Relaxed structures: P21/m HfSe3(10-1) on F-43m TiNiSn(110)

2 cells of HfSe3(10-1) on 3 of TiNiSn(110), with [010] along [1-1-2]; the film is strained by −0.8% and −3.1% in the plane and +0.8% along its normal. The learned potential PET-MAD placed the film on the substrate, for up to three pairs of terminations. DFT then relaxed up to 6 Å on each side of the interface, with the rest of the substrate held and the rest of the film rigid, and the same atoms of each slab alone.

The interface (20 Hf, 33 Ni, 60 Se, 33 Sn and 33 Ti atoms), relaxed in r2SCAN+rVV10:
179
Lattice="4.1671 5.8931 0 -8.3341 5.8931 0 0 0 60.48" pbc="T T F"
Sn 0.001 2.871 7.237
Sn -4.166 8.764 7.237
Sn 0.001 8.764 7.237
Ni -2.083 4.353 7.512
Ni 2.085 4.353 7.512
Ti -4.166 5.792 7.524
Ti 0.001 5.792 7.524
Ni -2.083 10.246 7.512
Ti -4.166 11.685 7.524
Ti -2.081 2.945 9.429
Ti -6.248 8.838 9.429
Ti -2.081 8.838 9.429
Ni 0 1.463 9.46
Sn -6.25 5.905 9.499
Sn -2.083 5.905 9.499
Sn 2.084 5.905 9.499
Ni -4.167 7.356 9.46
Ni 0 7.356 9.46
Sn -4.167 2.948 11.536
Sn 0 2.948 11.536
Sn -4.167 8.841 11.536
Ti 0.001 0.003 11.558
Ni -2.083 4.418 11.555
Ni 2.084 4.418 11.555
Ti -4.166 5.896 11.558
Ti 0.001 5.896 11.558
Ni -2.083 10.311 11.555
Ni 0 1.473 13.62
Ti -2.083 2.947 13.62
Ti 2.084 2.947 13.62
Sn -6.251 5.893 13.62
Sn -2.083 5.893 13.62
Sn 2.083 5.893 13.62
Ni -4.167 7.366 13.62
Ni 0 7.366 13.62
Ti -2.083 8.84 13.62
Ti 0 0 15.704
Sn -4.167 2.947 15.704
Sn 0 2.947 15.704
Ni -6.251 4.42 15.704
Ni -2.084 4.42 15.704
Ni 2.083 4.42 15.704
Ti -4.167 5.893 15.704
Ti 0 5.893 15.704
Sn -4.167 8.84 15.704
Ni 0 1.473 17.788
Ti -2.083 2.947 17.788
Ti 2.084 2.947 17.788
Sn -6.251 5.893 17.788
Sn -2.083 5.893 17.788
Sn 2.083 5.893 17.788
Ni -4.167 7.366 17.788
Ni 0 7.366 17.788
Ti -2.083 8.84 17.788
Ti 0 0 19.871
Sn -4.167 2.947 19.871
Sn 0 2.947 19.871
Ni -6.251 4.42 19.871
Ni -2.084 4.42 19.871
Ni 2.083 4.42 19.871
Ti -4.167 5.893 19.871
Ti 0 5.893 19.871
Sn -4.167 8.84 19.871
Ni 0 1.473 21.955
Ti -2.083 2.947 21.955
Ti 2.084 2.947 21.955
Sn -6.251 5.893 21.955
Sn -2.083 5.893 21.955
Sn 2.083 5.893 21.955
Ni -4.167 7.366 21.955
Ni 0 7.366 21.955
Ti -2.083 8.84 21.955
Sn -0.009 2.946 24.029
Ni -6.248 4.418 24.013
Ni -2.087 4.428 24.044
Ni 2.078 4.421 24.03
Ti -4.163 5.894 24.041
Ti 4.164 5.892 24.034
Sn -4.171 8.842 24.025
Sn 0.004 8.833 24.031
Ti -0.011 5.888 24.051
Ni -0.004 1.475 26.122
Ti -2.102 2.943 26.092
Ti 2.073 2.942 26.072
Sn -6.247 5.932 26.088
Sn 2.092 5.909 26.127
Ni 0 7.337 26.137
Ni -4.172 7.368 26.113
Ti -2.078 8.835 26.056
Sn -2.109 5.906 26.171
Sn -0.01 3.08 28.041
Ni -6.234 4.434 28.003
Sn -4.164 8.956 28.018
Sn -4.193 3.026 28.073
Ni 2.091 4.49 28.145
Ni -2.085 4.477 28.179
Ti -0.002 0.011 28.364
Ti 0.022 5.907 28.369
Ti -4.186 5.877 28.527
Se -6.267 5.247 30.146
Se -0.471 1.713 30.156
Se -0.089 7.498 30.33
Se -3.915 7.765 30.343
Se -2.578 4.831 30.413
Se 2.099 4.501 30.454
Hf -6.44 7.673 31.368
Hf -3.886 10.079 31.9
Hf -3.458 3.239 32.571
Hf -1.478 6.159 32.62
Se -0.935 3.656 33.033
Se -7.81 6.34 33.145
Se 1.081 6.597 33.093
Se -1.946 8.78 33.228
Se -4.046 5.79 33.267
Se -5.691 9.117 33.367
Se -3.484 3.211 35.423
Se -1.401 6.157 35.423
Se -6.563 5.369 35.747
Se -4.479 8.315 35.747
Se 0.008 2.916 35.779
Se 2.091 5.863 35.779
Hf -3.93 5.746 36.227
Hf -1.847 8.692 36.227
Hf -1.899 2.078 37.511
Hf 0.185 5.024 37.511
Se 0.739 2.457 37.992
Se -5.838 4.904 37.955
Se 2.823 5.403 37.992
Se -3.755 7.851 37.955
Se -2.344 4.614 38.313
Se -0.26 7.561 38.313
Se -1.729 1.97 40.382
Se 0.354 4.916 40.382
Se -4.808 4.128 40.706
Se -2.724 7.074 40.706
Se -6.571 7.568 40.738
Se -4.487 10.515 40.738
Hf -2.175 4.505 41.186
Hf -0.092 7.451 41.186
Hf -0.144 0.836 42.469
Hf 1.94 3.783 42.469
Se -4.083 3.663 42.914
Se -1.999 6.61 42.914
Se -5.84 7.109 42.951
Se -3.756 10.055 42.951
Se -0.588 3.373 43.272
Se 1.495 6.32 43.272
Se 0.026 0.728 45.341
Se 2.11 3.675 45.341
Se -3.053 2.886 45.665
Se -0.969 5.833 45.665
Se -4.816 6.327 45.696
Se -2.732 9.274 45.696
Hf -0.42 3.263 46.145
Hf 1.664 6.21 46.145
Hf -6.722 5.488 47.429
Hf -4.639 8.435 47.429
Se -2.328 2.422 47.873
Se -0.244 5.368 47.873
Se -4.084 5.867 47.91
Se -2.001 8.814 47.91
Se 1.167 2.132 48.23
Se 3.251 5.078 48.23
Se -6.569 5.387 50.249
Se -4.486 8.334 50.249
Se -1.299 1.656 50.73
Se 0.785 4.602 50.73
Se -2.986 5.06 50.751
Se -0.903 8.006 50.751
Hf 1.347 2.001 51.152
Hf 3.431 4.947 51.152
Hf -5.112 4.361 52.282
Hf -3.028 7.308 52.282
Se -0.517 1.116 52.893
Se 1.566 4.062 52.893
Se -2.511 4.735 53.052
Se -0.427 7.681 53.052
Se -5.415 6.784 53.272
Se -3.332 9.731 53.272

The strained slab of P21/m HfSe3(10-1) alone (20 Hf and 60 Se atoms), relaxed in r2SCAN+rVV10:
80
Lattice="4.1671 5.8931 0 -8.3341 5.8931 0 0 0 36" pbc="T T F"
Se -5.243 4.446 6.54
Se -3.159 7.393 6.541
Se 0.185 0.605 6.747
Se 2.27 3.551 6.745
Se -1.828 4.239 6.935
Se 0.256 7.185 6.935
Hf -5.547 6.87 7.535
Hf -3.463 9.817 7.535
Hf -3.684 3.344 8.678
Hf -1.6 6.29 8.678
Se -7.688 6.177 9.048
Se -5.605 9.124 9.047
Se -1.03 3.68 9.085
Se 1.054 6.627 9.085
Se -4.099 5.847 9.576
Se -2.016 8.793 9.575
Se -3.493 3.207 11.595
Se -1.41 6.153 11.595
Se -6.572 5.364 11.919
Se -4.488 8.311 11.919
Se -0.001 2.912 11.95
Se 2.083 5.859 11.95
Hf -3.939 5.741 12.399
Hf -1.856 8.688 12.399
Hf -1.908 2.073 13.682
Hf 0.176 5.02 13.682
Se -5.847 4.9 14.127
Se -3.764 7.846 14.127
Se 0.73 2.452 14.164
Se 2.814 5.399 14.164
Se -2.352 4.61 14.484
Se -0.269 7.556 14.484
Se -1.738 1.965 16.554
Se 0.346 4.912 16.554
Se -4.817 4.123 16.878
Se -2.733 7.07 16.878
Se -6.58 7.564 16.909
Se -4.496 10.511 16.909
Hf -2.184 4.5 17.358
Hf -0.101 7.447 17.358
Hf -0.152 0.832 18.641
Hf 1.931 3.779 18.641
Se -4.092 3.659 19.086
Se -2.008 6.605 19.086
Se -5.849 7.104 19.123
Se -3.765 10.051 19.123
Se -0.597 3.369 19.443
Se 1.486 6.315 19.443
Se 0.017 0.724 21.513
Se 2.101 3.671 21.513
Se -3.061 2.882 21.837
Se -0.978 5.829 21.837
Se -4.825 6.323 21.868
Se -2.741 9.269 21.868
Hf -0.429 3.259 22.316
Hf 1.655 6.206 22.316
Hf -6.731 5.484 23.6
Hf -4.648 8.431 23.6
Se -2.337 2.418 24.045
Se -0.253 5.364 24.045
Se -4.093 5.863 24.081
Se -2.01 8.81 24.081
Se 1.158 2.128 24.402
Se 3.242 5.074 24.402
Se -6.578 5.383 26.421
Se -4.495 8.329 26.421
Se -1.308 1.651 26.902
Se 0.776 4.598 26.902
Se -2.995 5.055 26.922
Se -0.911 8.002 26.922
Hf 1.338 1.996 27.324
Hf 3.422 4.943 27.324
Hf -5.121 4.357 28.454
Hf -3.037 7.303 28.454
Se -0.526 1.111 29.065
Se 1.557 4.058 29.065
Se -2.519 4.731 29.224
Se -0.436 7.677 29.224
Se -5.424 6.78 29.444
Se -3.341 9.726 29.444
